Relaxed structures from a DFT study of the Σ3 (22-1)/(001)[1-10] asymmetric tilt grain boundary in CsCl-type RhAl

They can include metastable forms and reference structures, such as a clean host or a free molecule. Learned potentials proposed many of the starting structures, and made any amorphous part.

One form of the boundary (56 Al and 56 Rh atoms), relaxed in r2SCAN:
112
Lattice="8.4246 0 -0.0002 2.1061 6.3184 0.001 0.1909 -2.286 28.564" pbc="T T T"
Al 7.365 3.169 0.005
Rh 5.261 4.562 0.502
Rh 9.477 4.561 0.491
Al 3.164 5.965 0.996
Al 7.366 5.967 1.001
Rh 7.366 1.049 1.472
Rh 3.168 1.054 1.479
Al 5.264 2.45 1.998
Al 1.053 2.451 1.98
Rh 3.158 3.853 2.47
Rh 7.368 3.859 2.471
Al 5.267 5.261 3.004
Al 9.473 5.256 2.964
Rh 1.06 0.351 3.427
Rh 5.258 0.345 3.468
Al 7.365 1.738 3.953
Al 3.163 1.76 4.021
Rh 9.467 3.141 4.42
Rh 5.271 3.152 4.449
Al 3.154 4.531 4.971
Al 7.357 4.566 5.075
Rh 7.343 -0.38 5.368
Rh 3.139 -0.347 5.432
Al 1.084 1.033 5.971
Al 5.197 0.967 6.069
Rh 7.367 2.363 6.334
Rh 3.187 2.467 6.46
Al 9.48 3.864 6.87
Al 5.3 3.973 6.951
Rh 3.064 5.292 7.374
Al 7.276 0.2 7.842
Rh 3.364 -0.073 8.301
Rh 0.991 1.858 8.351
Rh 5.434 1.945 8.394
Rh 7.495 4.133 8.439
Al 3.224 2.071 9.613
Al 9.663 4.118 9.686
Al 5.302 4.152 9.746
Al 1.194 -0.164 9.762
Al 5.342 -0.108 9.827
Al 7.453 2.068 9.857
Rh 3.248 -0.086 11.306
Rh 7.473 -0.104 11.288
Rh 1.157 2.001 11.296
Rh 5.344 2.024 11.311
Rh 3.239 4.104 11.278
Rh 7.48 4.147 11.339
Al 1.145 -0.094 12.773
Al 5.364 -0.08 12.789
Al 3.248 2.018 12.775
Al 7.469 2.015 12.773
Al 5.359 4.13 12.772
Al 9.576 4.116 12.775
Rh 3.251 -0.088 14.276
Rh 7.469 -0.088 14.281
Rh 5.361 2.018 14.282
Rh 9.573 2.018 14.282
Rh 3.252 4.125 14.283
Rh 7.47 4.125 14.289
Al 1.145 -0.079 15.79
Al 5.362 -0.093 15.793
Al 3.252 2.022 15.792
Al 7.473 2.019 15.789
Al 5.357 4.117 15.776
Al 9.576 4.131 15.791
Rh 3.241 -0.11 17.225
Rh 7.482 -0.067 17.286
Rh 5.377 2.013 17.253
Rh 9.564 2.036 17.268
Rh 3.248 4.141 17.277
Rh 7.474 4.123 17.258
Al 3.268 1.969 18.708
Al 5.379 4.145 18.737
Al 5.419 -0.115 18.818
Al 9.527 4.201 18.802
Al 1.059 -0.081 18.878
Al 7.497 1.966 18.952
Rh 3.226 -0.096 20.126
Rh 5.288 2.092 20.17
Rh 9.73 2.179 20.214
Rh 7.357 4.11 20.263
Al 3.445 3.837 20.722
Rh 7.657 -1.255 21.19
Al 5.421 0.064 21.614
Al 1.241 0.173 21.695
Rh 7.534 1.57 22.104
Rh 3.354 1.674 22.23
Al 5.524 3.07 22.495
Al 9.637 3.004 22.594
Rh 7.582 4.384 23.133
Rh 3.378 4.417 23.197
Al 3.364 -0.529 23.489
Al 7.567 -0.494 23.594
Rh 1.254 0.896 24.145
Rh 5.45 0.885 24.115
Al 7.558 2.277 24.544
Al 3.356 2.299 24.612
Rh 5.463 3.692 25.096
Rh 9.661 3.686 25.137
Al 1.248 -1.219 25.601
Al 5.454 -1.224 25.561
Rh 3.353 0.178 26.093
Rh 7.563 0.184 26.095
Al 5.457 1.587 26.567
Al 9.668 1.586 26.584
Rh 3.355 2.988 27.093
Rh 7.553 2.983 27.085
Al 3.356 -1.93 27.564
Al 7.557 -1.928 27.569
Rh 1.244 -0.524 28.074
Rh 5.46 -0.525 28.062
Al 3.356 0.868 28.559

One form of the boundary (31 Al and 31 Rh atoms), relaxed in r2SCAN:
62
Lattice="4.2123 0 0 -2.1061 6.3184 -0.0018 0 -2.5312 31.6875" pbc="T T T"
Rh 2.106 0 0
Al 0 1.409 0.5
Rh 2.106 2.809 0.986
Al 0 4.209 1.507
Rh 2.106 5.611 1.967
Al 2.106 0.692 2.478
Rh 0 2.1 2.952
Al 2.106 3.496 3.494
Rh 0 4.903 3.955
Al 0 -0.015 4.45
Rh 2.106 1.396 4.893
Al 0 2.812 5.541
Rh 2.106 4.223 5.91
Rh 0 0.638 6.808
Al 0 5.459 6.855
Al 2.106 2.041 7.323
Rh 0 3.026 8.332
Rh 2.106 4.943 8.56
Al 0 0.851 9.628
Al 2.106 2.897 9.904
Al 0 5.108 9.869
Rh 2.106 0.834 11.363
Rh 0 2.927 11.355
Rh 2.106 5.056 11.419
Al 0 0.839 12.83
Al 2.106 2.941 12.838
Al 0 5.047 12.846
Rh 0 2.94 14.34
Rh 2.106 0.837 14.37
Rh 2.106 5.05 14.362
Al 0 0.836 15.847
Al 2.106 2.942 15.84
Al 0 5.048 15.842
Rh 0 -1.272 17.324
Rh 2.106 0.838 17.347
Rh 0 2.941 17.316
Al 2.106 -1.269 18.841
Al 0 0.837 18.849
Al 2.106 2.939 18.857
Rh 0 -1.278 20.267
Rh 2.106 0.851 20.332
Rh 0 2.944 20.324
Al 2.106 -1.33 21.818
Al 0 0.881 21.782
Al 2.106 2.927 22.059
Rh 0 -1.165 23.127
Rh 2.106 0.752 23.355
Al 0 1.737 24.364
Al 2.106 -1.681 24.832
Rh 2.106 3.14 24.879
Rh 0 -0.445 25.777
Al 2.106 0.966 26.146
Rh 0 2.382 26.794
Al 2.106 3.793 27.237
Rh 2.106 -1.125 27.732
Al 0 0.282 28.193
Rh 2.106 1.678 28.735
Al 0 3.086 29.209
Rh 0 -1.833 29.72
Al 2.106 -0.431 30.18
Rh 0 0.969 30.701
Al 2.106 2.369 31.186

One form of the boundary (31 Al and 31 Rh atoms), relaxed in r2SCAN:
62
Lattice="4.2123 0 0 -2.1061 6.3184 0.0005 0 2.3814 31.254" pbc="T T T"
Al 1.053 3.159 0
Rh -1.053 4.563 0.497
Al 1.053 5.964 0.985
Rh 1.053 1.055 1.489
Al 3.159 2.456 1.986
Rh 1.053 3.854 2.487
Al -1.053 5.262 2.976
Rh 3.159 0.352 3.446
Al 1.053 1.77 4.012
Rh 3.159 3.147 4.471
Al 1.053 4.536 4.977
Rh -1.053 5.984 5.41
Al 3.159 0.991 5.909
Rh 1.053 2.397 6.571
Al -1.053 4.012 6.865
Rh 1.053 5.245 7.378
Al -1.053 6.524 8.1
Al 3.159 2.04 8.368
Rh -1.053 4.349 9.506
Rh 1.053 2.226 9.67
Rh 1.053 6.449 9.808
Al 1.053 4.323 11.062
Al -1.053 6.448 11.149
Al 3.159 2.272 11.152
Rh 1.053 2.254 12.643
Rh -1.053 4.352 12.631
Rh 1.053 6.453 12.687
Al 3.159 2.246 14.13
Al 1.053 4.353 14.124
Al -1.053 6.456 14.136
Rh 1.053 2.247 15.612
Rh -1.053 4.351 15.627
Rh 1.053 6.456 15.642
Al 3.159 2.247 17.118
Al 1.053 4.35 17.13
Al -1.053 6.456 17.124
Rh 1.053 2.25 18.567
Rh 3.159 4.351 18.622
Rh 1.053 6.448 18.611
Al 3.159 2.255 20.105
Al -1.053 6.43 20.102
Al 1.053 4.38 20.192
Rh 1.053 2.254 21.446
Rh 1.053 6.476 21.583
Rh 3.159 4.354 21.747
Al -1.053 6.662 22.885
Al 3.159 2.179 23.154
Rh 1.053 3.457 23.876
Al 3.159 4.691 24.389
Rh 1.053 6.306 24.683
Al -1.053 7.712 25.345
Rh 3.159 2.718 25.843
Al 1.053 4.167 26.277
Rh -1.053 5.555 26.783
Al 1.053 6.932 27.242
Rh -1.053 8.351 27.808
Al 3.159 3.441 28.278
Rh 1.053 4.849 28.767
Al -1.053 6.247 29.268
Rh 1.053 7.648 29.765
Al 1.053 2.739 30.268
Rh 3.159 4.139 30.756

One form of the boundary (33 Al and 33 Rh atoms), relaxed in r2SCAN:
66
Lattice="4.2123 0 0 -2.1061 6.3184 0.0007 2.1061 -0.0227 34.1099" pbc="T T T"
Rh 2.106 0 0
Al 0 1.403 0.497
Rh 2.106 2.808 0.987
Al 0 4.211 1.494
Rh 2.106 5.613 1.976
Al 2.106 0.7 2.491
Rh 0 2.103 2.957
Al 2.106 3.501 3.487
Rh 0 4.907 3.952
Al 2.106 6.304 4.468
Rh 2.106 1.399 4.93
Al 0 2.811 5.485
Rh 2.106 4.194 5.923
Al 0 5.597 6.521
Rh 4.212 0.69 6.856
Al 2.106 1.956 7.565
Rh 0 3.476 7.876
Al 2.106 5.069 8.366
Rh 4.212 1.056 9.613
Rh 2.106 3.08 9.756
Al 2.106 0.913 10.994
Al 0 3.238 11.003
Al 2.106 5.276 11.039
Rh 4.212 1.044 12.57
Rh 2.106 3.153 12.603
Rh 0 5.255 12.607
Al 2.106 1.05 14.041
Al 0 3.144 14.047
Al 2.106 5.254 14.056
Rh 4.212 1.041 15.55
Rh 2.106 3.151 15.569
Rh 0 5.258 15.589
Al 2.106 1.044 17.05
Al 0 3.15 17.055
Al 2.106 5.255 17.06
Rh 4.212 1.042 18.521
Rh 2.106 3.149 18.541
Rh 0 5.259 18.56
Al 2.106 1.045 20.054
Al 4.212 3.155 20.063
Al 2.106 5.249 20.069
Rh 4.212 1.044 21.503
Rh 2.106 3.147 21.507
Rh 0 5.256 21.54
Al 2.106 1.023 23.07
Al 4.212 3.062 23.106
Al 2.106 5.387 23.116
Rh 2.106 3.22 24.354
Rh 0 5.243 24.497
Al 2.106 1.231 25.743
Rh 4.212 2.824 26.234
Al 2.106 4.344 26.545
Rh 0 5.609 27.254
Al 4.212 0.702 27.589
Rh 2.106 2.105 28.187
Al 4.212 3.489 28.625
Rh 2.106 4.9 29.18
Al 2.106 -0.004 29.642
Rh 4.212 1.392 30.158
Al 2.106 2.799 30.623
Rh 4.212 4.196 31.153
Al 2.106 5.599 31.619
Rh 2.106 0.686 32.133
Al 4.212 2.088 32.615
Rh 2.106 3.491 33.123
Al 4.212 4.896 33.612
